Relaxed structures: F-43m GaP(110) on Pnma GdGaO3(100)

2 cells of GaP(110) on 1 of GdGaO3(100), with [001] along [001]; the film is strained by −1.4% and −2.8% in the plane and +1.5% along its normal. The learned potential PET-MAD placed the film on the substrate, for up to three pairs of terminations. DFT then relaxed up to 6 Å on each side of the interface, with the rest of the substrate held and the rest of the film rigid, and the same atoms of each slab alone.

The interface (34 Ga, 14 Gd, 42 O and 20 P atoms), relaxed in r2SCAN+rVV10:
110
Lattice="5.2852 0 0 0 7.5784 0 0 0 51.2" pbc="T T F"
O 3.55 0.148 6.694
O 3.549 3.644 6.692
O 0.559 1.896 7.305
Gd 2.801 5.686 7.323
Ga 5.169 0.13 7.659
Ga 5.168 3.662 7.658
O 4.969 5.684 7.656
Gd 2.694 1.897 7.783
O 1.566 4.185 8.624
O 1.566 7.183 8.624
O 4.279 0.395 9.327
O 4.276 3.39 9.324
Gd 0.147 5.684 9.94
O 2.079 1.895 10.095
Ga 2.631 0.022 10.293
Ga 2.631 3.769 10.294
O 3.182 5.684 10.422
Gd 5.202 1.895 10.707
O 1.068 4.203 11.428
O 1.069 7.164 11.429
O 3.69 0.392 11.966
O 3.69 3.397 11.966
Gd 2.554 5.684 12.723
O 0.527 1.895 12.905
Ga 0 0 13.071
Ga 0 3.789 13.071
O 4.758 5.684 13.237
Gd 2.731 1.895 13.419
O 1.595 4.181 14.176
O 1.595 7.186 14.176
O 4.238 0.392 14.73
O 4.238 3.397 14.73
Gd 0.088 5.684 15.487
O 2.115 1.895 15.669
Ga 2.643 0 15.835
Ga 2.643 3.789 15.835
O 3.17 5.684 16.001
Gd 5.197 1.895 16.183
O 1.048 4.181 16.94
O 1.048 7.186 16.94
O 3.69 0.392 17.494
O 3.69 3.397 17.494
Gd 2.554 5.684 18.251
O 0.527 1.895 18.433
Ga 0 0 18.599
Ga 0 3.789 18.599
O 4.758 5.684 18.765
Gd 2.731 1.895 18.947
O 1.595 4.181 19.704
O 1.595 7.186 19.704
O 4.229 0.368 20.268
O 4.229 3.421 20.268
Gd 0.065 5.684 21.037
O 2.194 1.895 21.204
Ga 2.655 3.811 21.376
Ga 2.655 7.556 21.376
Gd 5.261 1.895 21.63
O 3.121 5.684 21.59
O 1.02 4.078 22.339
O 1.02 7.29 22.339
O 3.583 0.353 23.181
O 3.583 3.436 23.181
O 0.389 1.894 23.856
Ga 0.03 3.848 23.932
O 4.852 5.684 23.853
Ga 0.03 7.519 23.932
Gd 2.611 5.683 23.992
Gd 2.538 1.894 24.534
O 1.453 3.96 25.199
O 1.453 7.406 25.199
P 4.419 1.893 26.716
P 4.215 5.682 26.692
Ga 0.413 3.892 26.886
Ga 0.414 7.473 26.886
Ga 3.159 1.893 28.703
P 1.798 3.792 28.754
Ga 3.155 5.682 28.755
P 1.798 7.572 28.754
Ga 0.485 0.007 30.699
P 4.414 1.893 30.69
Ga 0.485 3.779 30.699
P 4.437 5.682 30.708
Ga 3.125 1.892 32.648
P 1.783 3.787 32.648
Ga 3.125 5.681 32.648
P 1.783 7.576 32.648
P 4.425 1.893 34.597
Ga 0.483 3.787 34.597
P 4.425 5.682 34.597
Ga 0.483 7.576 34.597
Ga 3.125 1.892 36.546
P 1.783 3.787 36.546
Ga 3.125 5.681 36.546
P 1.783 7.576 36.546
P 4.425 1.893 38.496
Ga 0.483 3.787 38.496
P 4.425 5.682 38.496
Ga 0.483 7.576 38.496
Ga 3.107 1.892 40.415
Ga 3.107 5.681 40.415
P 1.757 3.787 40.461
P 1.757 7.576 40.461
P 4.42 1.89 42.363
P 4.42 5.679 42.363
Ga 0.485 3.785 42.469
Ga 0.485 7.574 42.469
Ga 2.742 1.888 43.952
Ga 2.742 5.677 43.952
P 1.601 3.782 44.567
P 1.601 7.571 44.567

The strained slab of F-43m GaP(110) alone (20 Ga and 20 P atoms), relaxed in r2SCAN+rVV10:
40
Lattice="5.2852 0 0 0 7.5784 0 0 0 32" pbc="T T F"
P 4.206 1.883 7.007
P 4.206 5.672 7.006
Ga 0.061 3.779 7.62
Ga 0.061 7.568 7.619
Ga 3.091 1.886 9.102
Ga 3.09 5.675 9.102
P 1.74 3.78 9.205
P 1.74 7.57 9.205
P 4.365 1.888 11.11
P 4.364 5.678 11.109
Ga 0.431 3.783 11.155
Ga 0.43 7.571 11.155
Ga 3.09 1.888 13.075
P 1.747 3.783 13.075
Ga 3.09 5.678 13.075
P 1.747 7.572 13.075
P 4.39 1.889 15.024
Ga 0.447 3.783 15.024
P 4.39 5.678 15.024
Ga 0.447 7.572 15.024
Ga 3.09 1.888 16.974
P 1.747 3.783 16.974
Ga 3.09 5.678 16.974
P 1.747 7.572 16.974
P 4.39 1.889 18.923
Ga 0.447 3.783 18.923
P 4.39 5.678 18.923
Ga 0.447 7.572 18.923
Ga 3.071 1.888 20.842
Ga 3.071 5.678 20.842
P 1.722 3.783 20.888
P 1.722 7.572 20.888
P 4.384 1.886 22.79
P 4.384 5.675 22.79
Ga 0.449 3.781 22.896
Ga 0.449 7.57 22.896
Ga 2.706 1.884 24.379
Ga 2.706 5.673 24.379
P 1.565 3.778 24.994
P 1.565 7.567 24.994
